Relaxed structures from a DFT study of the Mo adatom on bcc Mo(111)

They can include metastable forms and reference structures, such as a clean host or a free molecule. Learned potentials proposed many of the starting structures, and made any amorphous part.

The clean face (Mo11), relaxed in r2SCAN with the first 5 atoms held:
11
Lattice="4.4559 0 0 2.2279 3.8589 0 0 0 24" pbc="T T F"
Mo 2.228 1.286 6.5
Mo 0 0 7.41
Mo 4.456 2.573 8.319
Mo 2.228 1.286 9.229
Mo 0 0 10.138
Mo 4.456 2.573 11.052
Mo 2.228 1.286 12.002
Mo 0 0 12.888
Mo 4.456 2.573 13.921
Mo 2.228 1.286 14.623
Mo 0 0 15.344

A slab (Mo99), relaxed in r2SCAN with the first 45 atoms held:
99
Lattice="13.3676 0 0 6.6838 11.5767 0 0 0 24" pbc="T T F"
Mo 2.228 1.286 6.5
Mo 6.684 1.286 6.5
Mo 11.14 1.286 6.5
Mo 4.456 5.145 6.5
Mo 8.912 5.145 6.5
Mo 13.368 5.145 6.5
Mo 6.684 9.004 6.5
Mo 11.14 9.004 6.5
Mo 15.596 9.004 6.5
Mo 0 0 7.41
Mo 4.456 0 7.41
Mo 8.912 0 7.41
Mo 2.228 3.859 7.41
Mo 6.684 3.859 7.41
Mo 11.14 3.859 7.41
Mo 4.456 7.718 7.41
Mo 8.912 7.718 7.41
Mo 13.368 7.718 7.41
Mo 4.456 2.573 8.319
Mo 8.912 2.573 8.319
Mo 13.368 2.573 8.319
Mo 6.684 6.431 8.319
Mo 11.14 6.431 8.319
Mo 15.595 6.431 8.319
Mo 8.912 10.29 8.319
Mo 13.368 10.29 8.319
Mo 17.823 10.29 8.319
Mo 2.228 1.286 9.229
Mo 6.684 1.286 9.229
Mo 11.14 1.286 9.229
Mo 4.456 5.145 9.229
Mo 8.912 5.145 9.229
Mo 13.368 5.145 9.229
Mo 6.684 9.004 9.229
Mo 11.14 9.004 9.229
Mo 15.596 9.004 9.229
Mo 0 0 10.138
Mo 4.456 0 10.138
Mo 8.912 0 10.138
Mo 2.228 3.859 10.138
Mo 6.684 3.859 10.138
Mo 11.14 3.859 10.138
Mo 4.456 7.718 10.138
Mo 8.912 7.718 10.138
Mo 13.368 7.718 10.138
Mo 4.456 2.573 11.053
Mo 8.912 2.573 11.053
Mo 13.368 2.573 11.053
Mo 6.684 6.431 11.053
Mo 11.14 6.431 11.053
Mo 15.595 6.431 11.053
Mo 8.912 10.29 11.053
Mo 13.368 10.29 11.053
Mo 17.823 10.29 11.053
Mo 2.228 1.286 12.002
Mo 6.684 1.286 12.002
Mo 11.14 1.286 12.002
Mo 4.456 5.145 12.002
Mo 8.912 5.145 12.002
Mo 13.368 5.145 12.002
Mo 6.684 9.004 12.002
Mo 11.14 9.004 12.002
Mo 15.596 9.004 12.002
Mo 0 0 12.89
Mo 4.456 0 12.89
Mo 8.912 0 12.89
Mo 2.228 3.859 12.89
Mo 6.684 3.859 12.89
Mo 11.14 3.859 12.89
Mo 4.456 7.718 12.89
Mo 8.912 7.718 12.89
Mo 13.368 7.718 12.89
Mo 4.456 2.573 13.919
Mo 8.912 2.573 13.919
Mo 13.368 2.573 13.919
Mo 6.684 6.431 13.919
Mo 11.14 6.431 13.919
Mo 15.595 6.431 13.919
Mo 8.912 10.29 13.919
Mo 13.368 10.29 13.919
Mo 17.823 10.29 13.919
Mo 2.228 1.286 14.623
Mo 6.684 1.286 14.623
Mo 11.14 1.286 14.623
Mo 4.456 5.145 14.623
Mo 8.912 5.145 14.623
Mo 13.368 5.145 14.623
Mo 6.684 9.004 14.623
Mo 11.14 9.004 14.623
Mo 15.596 9.004 14.623
Mo 0 0 15.345
Mo 4.456 0 15.345
Mo 8.912 0 15.345
Mo 2.228 3.859 15.345
Mo 6.684 3.859 15.345
Mo 11.14 3.859 15.345
Mo 4.456 7.718 15.345
Mo 8.912 7.718 15.345
Mo 13.368 7.718 15.345

A slab (Mo100), relaxed in r2SCAN with the first 45 atoms held:
100
Lattice="13.3676 0 0 6.6838 11.5767 0 0 0 24" pbc="T T F"
Mo 2.228 1.286 6.5
Mo 6.684 1.286 6.5
Mo 11.14 1.286 6.5
Mo 4.456 5.145 6.5
Mo 8.912 5.145 6.5
Mo 13.368 5.145 6.5
Mo 6.684 9.004 6.5
Mo 11.14 9.004 6.5
Mo 15.596 9.004 6.5
Mo 0 0 7.41
Mo 4.456 0 7.41
Mo 8.912 0 7.41
Mo 2.228 3.859 7.41
Mo 6.684 3.859 7.41
Mo 11.14 3.859 7.41
Mo 4.456 7.718 7.41
Mo 8.912 7.718 7.41
Mo 13.368 7.718 7.41
Mo 4.456 2.573 8.319
Mo 8.912 2.573 8.319
Mo 13.368 2.573 8.319
Mo 6.684 6.431 8.319
Mo 11.14 6.431 8.319
Mo 15.595 6.431 8.319
Mo 8.912 10.29 8.319
Mo 13.368 10.29 8.319
Mo 17.823 10.29 8.319
Mo 2.228 1.286 9.229
Mo 6.684 1.286 9.229
Mo 11.14 1.286 9.229
Mo 4.456 5.145 9.229
Mo 8.912 5.145 9.229
Mo 13.368 5.145 9.229
Mo 6.684 9.004 9.229
Mo 11.14 9.004 9.229
Mo 15.596 9.004 9.229
Mo 0 0 10.138
Mo 4.456 0 10.138
Mo 8.912 0 10.138
Mo 2.228 3.859 10.138
Mo 6.684 3.859 10.138
Mo 11.14 3.859 10.138
Mo 4.456 7.718 10.138
Mo 8.912 7.718 10.138
Mo 13.368 7.718 10.138
Mo 4.456 2.573 11.019
Mo 17.823 10.29 11.049
Mo 8.909 2.57 11.056
Mo 13.37 2.571 11.056
Mo 6.68 6.43 11.056
Mo 11.14 6.431 11.064
Mo 15.599 6.43 11.056
Mo 8.911 10.294 11.056
Mo 13.368 10.294 11.056
Mo 2.217 1.28 11.987
Mo 6.695 1.28 11.987
Mo 11.14 1.29 11.999
Mo 4.456 5.158 11.987
Mo 8.92 5.15 12.006
Mo 13.359 5.15 12.006
Mo 6.687 9.002 11.999
Mo 11.14 8.995 12.006
Mo 15.592 9.002 11.999
Mo 0.003 0.002 12.896
Mo 4.456 0.007 12.901
Mo 8.909 0.002 12.896
Mo 11.14 3.849 12.89
Mo 2.234 3.856 12.901
Mo 6.678 3.856 12.901
Mo 4.456 7.714 12.896
Mo 8.903 7.723 12.89
Mo 13.376 7.723 12.89
Mo 4.456 2.572 13.783
Mo 8.913 2.585 13.913
Mo 13.366 2.585 13.913
Mo 6.695 6.427 13.913
Mo 11.14 6.431 13.932
Mo 15.584 6.427 13.913
Mo 8.922 10.283 13.913
Mo 13.358 10.283 13.913
Mo 17.823 10.29 13.896
Mo 11.14 1.277 14.619
Mo 8.915 5.147 14.634
Mo 13.365 5.147 14.634
Mo 6.676 9.008 14.619
Mo 11.14 9.001 14.634
Mo 15.603 9.009 14.619
Mo 2.201 1.271 14.651
Mo 6.711 1.271 14.651
Mo 4.456 5.176 14.651
Mo 11.14 3.841 15.345
Mo 8.896 7.726 15.345
Mo 13.383 7.726 15.345
Mo 4.456 0.012 15.405
Mo 2.239 3.853 15.405
Mo 6.673 3.853 15.405
Mo 17.823 7.734 15.366
Mo 15.61 11.568 15.366
Mo 20.037 11.568 15.366
Mo 4.456 2.573 16.168

The clean face (Mo15), relaxed in r2SCAN with the first 9 atoms held:
15
Lattice="4.4559 0 0 2.2279 3.8589 0 0 0 28" pbc="T T F"
Mo 4.456 2.573 6.5
Mo 2.228 1.286 7.41
Mo 0 0 8.319
Mo 4.456 2.573 9.229
Mo 2.228 1.286 10.138
Mo 0 0 11.048
Mo 4.456 2.573 11.957
Mo 2.228 1.286 12.867
Mo 0 0 13.776
Mo 4.456 2.573 14.687
Mo 2.228 1.286 15.624
Mo 0 0 16.516
Mo 4.456 2.573 17.526
Mo 2.228 1.286 18.247
Mo 0 0 18.973

A slab (Mo135), relaxed in r2SCAN with the first 81 atoms held:
135
Lattice="13.3676 0 0 6.6838 11.5767 0 0 0 28" pbc="T T F"
Mo 4.456 2.573 6.5
Mo 8.912 2.573 6.5
Mo 13.368 2.573 6.5
Mo 6.684 6.431 6.5
Mo 11.14 6.431 6.5
Mo 15.595 6.431 6.5
Mo 8.912 10.29 6.5
Mo 13.368 10.29 6.5
Mo 17.823 10.29 6.5
Mo 2.228 1.286 7.41
Mo 6.684 1.286 7.41
Mo 11.14 1.286 7.41
Mo 4.456 5.145 7.41
Mo 8.912 5.145 7.41
Mo 13.368 5.145 7.41
Mo 6.684 9.004 7.41
Mo 11.14 9.004 7.41
Mo 15.596 9.004 7.41
Mo 0 0 8.319
Mo 4.456 0 8.319
Mo 8.912 0 8.319
Mo 2.228 3.859 8.319
Mo 6.684 3.859 8.319
Mo 11.14 3.859 8.319
Mo 4.456 7.718 8.319
Mo 8.912 7.718 8.319
Mo 13.368 7.718 8.319
Mo 4.456 2.573 9.229
Mo 8.912 2.573 9.229
Mo 13.368 2.573 9.229
Mo 6.684 6.431 9.229
Mo 11.14 6.431 9.229
Mo 15.595 6.431 9.229
Mo 8.912 10.29 9.229
Mo 13.368 10.29 9.229
Mo 17.823 10.29 9.229
Mo 2.228 1.286 10.138
Mo 6.684 1.286 10.138
Mo 11.14 1.286 10.138
Mo 4.456 5.145 10.138
Mo 8.912 5.145 10.138
Mo 13.368 5.145 10.138
Mo 6.684 9.004 10.138
Mo 11.14 9.004 10.138
Mo 15.596 9.004 10.138
Mo 0 0 11.048
Mo 4.456 0 11.048
Mo 8.912 0 11.048
Mo 2.228 3.859 11.048
Mo 6.684 3.859 11.048
Mo 11.14 3.859 11.048
Mo 4.456 7.718 11.048
Mo 8.912 7.718 11.048
Mo 13.368 7.718 11.048
Mo 4.456 2.573 11.957
Mo 8.912 2.573 11.957
Mo 13.368 2.573 11.957
Mo 6.684 6.431 11.957
Mo 11.14 6.431 11.957
Mo 15.595 6.431 11.957
Mo 8.912 10.29 11.957
Mo 13.368 10.29 11.957
Mo 17.823 10.29 11.957
Mo 2.228 1.286 12.867
Mo 6.684 1.286 12.867
Mo 11.14 1.286 12.867
Mo 4.456 5.145 12.867
Mo 8.912 5.145 12.867
Mo 13.368 5.145 12.867
Mo 6.684 9.004 12.867
Mo 11.14 9.004 12.867
Mo 15.596 9.004 12.867
Mo 0 0 13.776
Mo 4.456 0 13.776
Mo 8.912 0 13.776
Mo 2.228 3.859 13.776
Mo 6.684 3.859 13.776
Mo 11.14 3.859 13.776
Mo 4.456 7.718 13.776
Mo 8.912 7.718 13.776
Mo 13.368 7.718 13.776
Mo 4.456 2.573 14.686
Mo 8.912 2.573 14.686
Mo 13.368 2.573 14.686
Mo 6.684 6.431 14.686
Mo 11.14 6.431 14.686
Mo 15.595 6.431 14.686
Mo 8.912 10.29 14.686
Mo 13.368 10.29 14.686
Mo 17.823 10.29 14.686
Mo 2.228 1.286 15.622
Mo 6.684 1.286 15.622
Mo 11.14 1.286 15.622
Mo 4.456 5.145 15.622
Mo 8.912 5.145 15.622
Mo 13.368 5.145 15.622
Mo 6.684 9.004 15.622
Mo 11.14 9.004 15.622
Mo 15.596 9.004 15.622
Mo 0 0 16.517
Mo 4.456 0 16.517
Mo 8.912 0 16.517
Mo 2.228 3.859 16.517
Mo 6.684 3.859 16.517
Mo 11.14 3.859 16.517
Mo 4.456 7.718 16.517
Mo 8.912 7.718 16.517
Mo 13.368 7.718 16.517
Mo 4.456 2.573 17.522
Mo 8.912 2.573 17.522
Mo 13.368 2.573 17.522
Mo 6.684 6.431 17.522
Mo 11.14 6.431 17.522
Mo 15.595 6.431 17.522
Mo 8.912 10.29 17.522
Mo 13.368 10.29 17.522
Mo 17.823 10.29 17.522
Mo 2.228 1.286 18.248
Mo 6.684 1.286 18.248
Mo 11.14 1.286 18.248
Mo 4.456 5.145 18.248
Mo 8.912 5.145 18.248
Mo 13.368 5.145 18.248
Mo 6.684 9.004 18.248
Mo 11.14 9.004 18.248
Mo 15.596 9.004 18.248
Mo 0 0 18.973
Mo 4.456 0 18.973
Mo 8.912 0 18.973
Mo 2.228 3.859 18.973
Mo 6.684 3.859 18.973
Mo 11.14 3.859 18.973
Mo 4.456 7.718 18.973
Mo 8.912 7.718 18.973
Mo 13.368 7.718 18.973

A slab (Mo136), relaxed in r2SCAN with the first 81 atoms held:
136
Lattice="13.3676 0 0 6.6838 11.5767 0 0 0 28" pbc="T T F"
Mo 4.456 2.573 6.5
Mo 8.912 2.573 6.5
Mo 13.368 2.573 6.5
Mo 6.684 6.431 6.5
Mo 11.14 6.431 6.5
Mo 15.595 6.431 6.5
Mo 8.912 10.29 6.5
Mo 13.368 10.29 6.5
Mo 17.823 10.29 6.5
Mo 2.228 1.286 7.41
Mo 6.684 1.286 7.41
Mo 11.14 1.286 7.41
Mo 4.456 5.145 7.41
Mo 8.912 5.145 7.41
Mo 13.368 5.145 7.41
Mo 6.684 9.004 7.41
Mo 11.14 9.004 7.41
Mo 15.596 9.004 7.41
Mo 0 0 8.319
Mo 4.456 0 8.319
Mo 8.912 0 8.319
Mo 2.228 3.859 8.319
Mo 6.684 3.859 8.319
Mo 11.14 3.859 8.319
Mo 4.456 7.718 8.319
Mo 8.912 7.718 8.319
Mo 13.368 7.718 8.319
Mo 4.456 2.573 9.229
Mo 8.912 2.573 9.229
Mo 13.368 2.573 9.229
Mo 6.684 6.431 9.229
Mo 11.14 6.431 9.229
Mo 15.595 6.431 9.229
Mo 8.912 10.29 9.229
Mo 13.368 10.29 9.229
Mo 17.823 10.29 9.229
Mo 2.228 1.286 10.138
Mo 6.684 1.286 10.138
Mo 11.14 1.286 10.138
Mo 4.456 5.145 10.138
Mo 8.912 5.145 10.138
Mo 13.368 5.145 10.138
Mo 6.684 9.004 10.138
Mo 11.14 9.004 10.138
Mo 15.596 9.004 10.138
Mo 0 0 11.048
Mo 4.456 0 11.048
Mo 8.912 0 11.048
Mo 2.228 3.859 11.048
Mo 6.684 3.859 11.048
Mo 11.14 3.859 11.048
Mo 4.456 7.718 11.048
Mo 8.912 7.718 11.048
Mo 13.368 7.718 11.048
Mo 4.456 2.573 11.957
Mo 8.912 2.573 11.957
Mo 13.368 2.573 11.957
Mo 6.684 6.431 11.957
Mo 11.14 6.431 11.957
Mo 15.595 6.431 11.957
Mo 8.912 10.29 11.957
Mo 13.368 10.29 11.957
Mo 17.823 10.29 11.957
Mo 2.228 1.286 12.867
Mo 6.684 1.286 12.867
Mo 11.14 1.286 12.867
Mo 4.456 5.145 12.867
Mo 8.912 5.145 12.867
Mo 13.368 5.145 12.867
Mo 6.684 9.004 12.867
Mo 11.14 9.004 12.867
Mo 15.596 9.004 12.867
Mo 0 0 13.776
Mo 4.456 0 13.776
Mo 8.912 0 13.776
Mo 2.228 3.859 13.776
Mo 6.684 3.859 13.776
Mo 11.14 3.859 13.776
Mo 4.456 7.718 13.776
Mo 8.912 7.718 13.776
Mo 13.368 7.718 13.776
Mo 4.456 2.573 14.65
Mo 8.909 2.572 14.689
Mo 13.37 2.572 14.689
Mo 6.682 6.43 14.689
Mo 11.14 6.431 14.698
Mo 15.598 6.43 14.689
Mo 8.912 10.293 14.689
Mo 13.367 10.293 14.689
Mo 17.823 10.29 14.683
Mo 2.22 1.282 15.61
Mo 6.692 1.282 15.61
Mo 11.14 1.29 15.619
Mo 4.456 5.154 15.61
Mo 8.92 5.15 15.627
Mo 13.359 5.15 15.627
Mo 6.687 9.002 15.619
Mo 11.14 8.994 15.627
Mo 15.593 9.002 15.619
Mo 0.002 0.001 16.523
Mo 4.456 0.007 16.525
Mo 8.91 0.001 16.523
Mo 11.14 3.847 16.519
Mo 2.234 3.855 16.525
Mo 6.678 3.855 16.525
Mo 4.456 7.715 16.523
Mo 8.902 7.724 16.518
Mo 13.378 7.724 16.519
Mo 4.456 2.572 17.41
Mo 8.912 2.583 17.516
Mo 13.367 2.583 17.516
Mo 6.693 6.426 17.516
Mo 11.14 6.431 17.534
Mo 15.586 6.426 17.516
Mo 8.921 10.285 17.516
Mo 13.358 10.285 17.516
Mo 17.823 10.29 17.496
Mo 11.14 1.276 18.245
Mo 6.675 9.009 18.245
Mo 15.604 9.009 18.245
Mo 2.197 1.268 18.278
Mo 6.715 1.268 18.278
Mo 8.918 5.148 18.257
Mo 13.362 5.148 18.257
Mo 4.456 5.181 18.278
Mo 11.14 8.998 18.257
Mo 4.456 0.022 19.034
Mo 2.247 3.848 19.034
Mo 6.665 3.848 19.034
Mo 11.139 3.84 18.975
Mo 8.895 7.727 18.975
Mo 13.384 7.727 18.975
Mo 17.824 7.728 18.996
Mo 15.605 11.571 18.996
Mo 20.042 11.571 18.996
Mo 4.455 2.572 19.799
